Relaxed structures: P4/nmm LiOH(001) on Pnna GeAsSe(001)

4 cells of LiOH(001) on 1 of GeAsSe(001), with [110] along [100]; the film is strained by +2.8% and +2.7% in the plane and −2.9% along its normal. The learned potential PET-MAD placed the film on the substrate, for up to three pairs of terminations. DFT then relaxed up to 6 Å on each side of the interface, with the rest of the substrate held and the rest of the film rigid, and the same atoms of each slab alone.

The interface (16 As, 16 Ge, 40 H, 40 Li, 40 O and 16 Se atoms), relaxed in r2SCAN+rVV10:
168
Lattice="5.0911 0 0 0 10.1889 0 0 0 56" pbc="T T F"
Se 4.739 1.583 6.938
Se 2.9 8.609 6.936
As 2.148 4.232 7.213
As 0.402 5.965 7.212
Ge 3.823 0 8.42
Ge 1.03 2.556 8.612
Ge 1.521 7.64 8.614
Ge 3.821 5.096 8.816
As 2.145 0.879 10.012
As 0.406 9.315 10.018
Se 4.718 3.491 10.291
Se 2.925 6.698 10.291
Se 2.181 3.502 12.915
Se 0.365 6.687 12.915
As 4.691 0.873 13.15
As 2.945 9.316 13.15
Ge 1.273 5.094 14.4
Ge 3.595 2.547 14.576
Ge 4.041 7.642 14.576
Ge 1.273 0 14.752
As 4.691 4.222 16.002
As 2.945 5.967 16.002
Se 2.181 1.592 16.237
Se 0.365 8.597 16.237
Se 4.726 1.592 18.836
Se 2.91 8.597 18.836
As 2.146 4.222 19.071
As 0.4 5.967 19.071
Ge 3.818 0 20.322
Ge 1.05 2.547 20.498
Ge 1.496 7.642 20.498
Ge 3.818 5.094 20.673
As 2.146 0.873 21.924
As 0.4 9.316 21.924
Se 4.726 3.502 22.159
Se 2.91 6.687 22.159
Se 2.154 3.469 24.8
Se 0.354 6.68 24.798
As 4.673 0.852 25.033
As 2.925 9.296 25.032
Ge 1.252 5.073 26.274
Ge 3.579 2.528 26.455
Ge 4.017 7.617 26.452
Ge 1.252 10.167 26.633
As 4.675 4.2 27.885
As 2.923 5.944 27.883
Se 2.212 1.531 28.133
Se 0.291 8.614 28.133
H 4.921 1.214 29.764
H 2.306 3.753 29.766
H 0.183 6.387 29.767
H 2.654 8.92 29.765
O 5.035 1.247 30.717
O 2.481 3.797 30.708
O 0.005 6.342 30.708
O 2.541 8.89 30.718
Li 3.789 5.069 31.435
Li 1.2 2.517 31.516
Li 3.754 2.521 31.497
Li 1.285 7.621 31.519
Li 3.822 7.618 31.497
Li 1.242 10.163 31.471
Li 3.788 10.163 31.545
Li 1.243 5.069 31.556
O 2.486 1.252 32.31
O 5.023 3.8 32.301
O 2.555 6.337 32.302
O 5.09 8.886 32.311
H 2.466 1.25 33.272
H 4.982 3.808 33.262
H 2.591 6.327 33.262
H 0.009 8.885 33.272
H 5.04 1.246 33.752
H 2.495 3.788 33.752
H 5.043 6.346 33.752
H 2.494 8.89 33.752
O 5.044 1.248 34.713
O 2.498 3.795 34.713
O 5.044 6.342 34.713
O 2.498 8.889 34.713
Li 1.225 2.521 35.513
Li 3.77 2.521 35.511
Li 1.224 5.068 35.511
Li 3.77 5.068 35.513
Li 1.225 7.616 35.513
Li 3.77 7.615 35.511
Li 1.224 10.162 35.511
Li 3.77 10.163 35.513
O 2.498 1.248 36.309
O 5.043 3.795 36.309
O 2.498 6.343 36.309
O 5.043 8.89 36.309
H 2.497 1.249 37.273
H 5.043 3.796 37.273
H 2.497 6.343 37.273
H 5.043 8.891 37.273
H 5.045 1.249 37.718
H 2.5 3.796 37.718
H 5.045 6.343 37.718
H 2.5 8.891 37.718
O 5.044 1.248 38.682
O 2.498 3.795 38.682
O 5.044 6.342 38.682
O 2.498 8.889 38.682
Li 1.225 2.521 39.481
Li 3.77 2.521 39.479
Li 1.224 5.068 39.479
Li 3.77 5.068 39.481
Li 1.225 7.616 39.481
Li 3.77 7.615 39.479
Li 1.224 10.162 39.479
Li 3.77 10.163 39.481
O 2.498 1.248 40.278
O 5.043 3.795 40.278
O 2.498 6.343 40.278
O 5.043 8.89 40.278
H 2.497 1.249 41.242
H 5.043 3.796 41.242
H 2.497 6.343 41.242
H 5.043 8.891 41.242
H 5.045 1.249 41.687
H 2.5 3.796 41.687
H 5.045 6.343 41.687
H 2.5 8.891 41.687
O 5.044 1.248 42.651
O 2.498 3.795 42.651
O 5.044 6.342 42.651
O 2.498 8.889 42.651
Li 3.77 2.521 43.448
Li 1.224 5.068 43.448
Li 3.77 7.615 43.448
Li 1.224 10.162 43.448
Li 1.225 2.521 43.45
Li 3.77 5.068 43.45
Li 1.225 7.616 43.45
Li 3.77 10.163 43.45
O 2.498 1.248 44.246
O 5.043 3.795 44.246
O 2.498 6.343 44.246
O 5.043 8.89 44.246
H 2.49 1.246 45.206
H 5.035 3.793 45.206
H 2.49 6.34 45.206
H 5.035 8.887 45.206
H 5.041 1.243 45.636
H 2.496 3.79 45.636
H 5.041 6.338 45.636
H 2.496 8.885 45.636
O 5.05 1.248 46.596
O 2.504 3.795 46.596
O 5.05 6.343 46.596
O 2.504 8.89 46.596
Li 1.23 2.523 47.398
Li 3.774 2.521 47.398
Li 1.228 5.069 47.398
Li 3.775 5.07 47.398
Li 1.23 7.618 47.398
Li 3.774 7.616 47.398
Li 1.228 10.163 47.398
Li 3.775 10.165 47.398
O 2.503 1.249 48.2
O 5.049 3.796 48.2
O 2.503 6.343 48.2
O 5.049 8.89 48.2
H 2.5 1.241 49.157
H 5.046 3.789 49.157
H 2.5 6.336 49.157
H 5.046 8.883 49.157

The strained slab of P4/nmm LiOH(001) alone (40 H, 40 Li and 40 O atoms), relaxed in r2SCAN+rVV10:
120
Lattice="5.0911 0 0 0 10.1889 0 0 0 33.6" pbc="T T F"
H 5.045 1.236 7.104
H 2.493 3.779 7.102
H 5.045 6.332 7.102
H 2.495 8.877 7.103
O 5.043 1.237 8.062
O 2.496 3.783 8.061
O 5.043 6.332 8.061
O 2.497 8.879 8.062
Li 1.224 2.511 8.863
Li 3.769 2.51 8.86
Li 1.224 5.058 8.859
Li 3.769 5.058 8.857
Li 1.224 7.605 8.862
Li 3.77 7.605 8.86
Li 1.224 10.152 8.861
Li 3.77 10.152 8.86
O 2.499 1.237 9.663
O 5.043 3.785 9.662
O 2.498 6.331 9.661
O 5.043 8.878 9.662
H 2.493 1.234 10.624
H 5.034 3.785 10.623
H 2.494 6.327 10.622
H 5.036 8.877 10.624
H 5.035 1.249 11.075
H 2.489 3.795 11.075
H 5.036 6.343 11.075
H 2.489 8.889 11.075
O 5.042 1.25 12.035
O 2.496 3.797 12.035
O 5.042 6.344 12.035
O 2.496 8.892 12.035
Li 1.222 2.524 12.835
Li 3.768 2.523 12.833
Li 1.222 5.07 12.833
Li 3.768 5.071 12.835
Li 1.222 7.618 12.835
Li 3.768 7.617 12.833
Li 1.222 10.165 12.833
Li 3.768 10.165 12.835
O 2.495 1.25 13.631
O 5.041 3.798 13.631
O 2.495 6.345 13.631
O 5.041 8.892 13.631
H 2.495 1.251 14.595
H 5.04 3.799 14.595
H 2.495 6.346 14.595
H 5.04 8.893 14.595
H 5.043 1.251 15.04
H 2.497 3.799 15.04
H 5.043 6.346 15.04
H 2.497 8.893 15.04
O 5.042 1.25 16.004
O 2.496 3.797 16.004
O 5.042 6.344 16.004
O 2.496 8.892 16.004
Li 1.222 2.524 16.804
Li 3.768 2.523 16.802
Li 1.222 5.07 16.802
Li 3.768 5.071 16.804
Li 1.222 7.618 16.804
Li 3.768 7.617 16.802
Li 1.222 10.165 16.802
Li 3.768 10.165 16.804
O 2.495 1.25 17.6
O 5.041 3.798 17.6
O 2.495 6.345 17.6
O 5.041 8.892 17.6
H 2.495 1.251 18.564
H 5.04 3.799 18.564
H 2.495 6.346 18.564
H 5.04 8.893 18.564
H 5.043 1.251 19.009
H 2.497 3.799 19.009
H 5.043 6.346 19.009
H 2.497 8.893 19.009
O 5.042 1.25 19.973
O 2.496 3.797 19.973
O 5.042 6.344 19.973
O 2.496 8.892 19.973
Li 1.222 2.524 20.772
Li 3.768 2.523 20.77
Li 1.222 5.07 20.77
Li 3.768 5.071 20.772
Li 1.222 7.618 20.772
Li 3.768 7.617 20.77
Li 1.222 10.165 20.77
Li 3.768 10.165 20.772
O 2.495 1.25 21.569
O 5.041 3.798 21.569
O 2.495 6.345 21.569
O 5.041 8.892 21.569
H 2.488 1.248 22.528
H 5.033 3.796 22.528
H 2.488 6.343 22.528
H 5.033 8.89 22.528
H 5.039 1.246 22.958
H 2.493 3.793 22.958
H 5.039 6.34 22.958
H 2.493 8.887 22.958
O 5.048 1.251 23.918
O 2.502 3.798 23.918
O 5.048 6.345 23.918
O 2.502 8.892 23.918
Li 1.228 2.526 24.721
Li 3.771 2.524 24.72
Li 1.226 5.071 24.72
Li 3.773 5.073 24.721
Li 1.228 7.62 24.721
Li 3.771 7.618 24.72
Li 1.226 10.165 24.72
Li 3.773 10.167 24.721
O 2.501 1.251 25.522
O 5.047 3.798 25.522
O 2.501 6.346 25.522
O 5.047 8.893 25.522
H 2.498 1.244 26.479
H 5.044 3.791 26.479
H 2.498 6.338 26.479
H 5.044 8.886 26.479
